Relaxed point defects in Ca3CrN3 (P63/m)

Each is one defect in a periodic cell, named by the atoms that it adds and removes. Nearby atoms may have rearranged, and its site needn't be the most stable one. Unless it was free, the lattice is the bulk crystal's, which may come from another functional.

One interstitial He atom (Ca6Cr2HeN6, net moment 2 μB), relaxed in r2SCAN with the lattice free:
15
Lattice="0 0 -4.9875 -3.6267 -6.2816 0 -3.6267 6.2816 0" pbc="T T T"
Cr -3.684 -2.058 -3.665
Ca -2.371 0.605 -3.693
Ca -5.66 1.756 -3.693
Ca -3.019 4.028 -3.693
N -4.341 -3.683 -3.642
N -1.948 -1.815 -3.642
N -4.762 -0.676 -3.642
He -0.057 0.036 -2.42
Ca -4.348 -3.957 -1.153
Ca -1.707 -1.684 -1.153
Ca -4.996 -0.533 -1.153
N -2.604 0.748 -1.205
N -5.42 1.886 -1.205
Cr -3.684 2.13 -1.181
N -3.026 3.755 -1.205
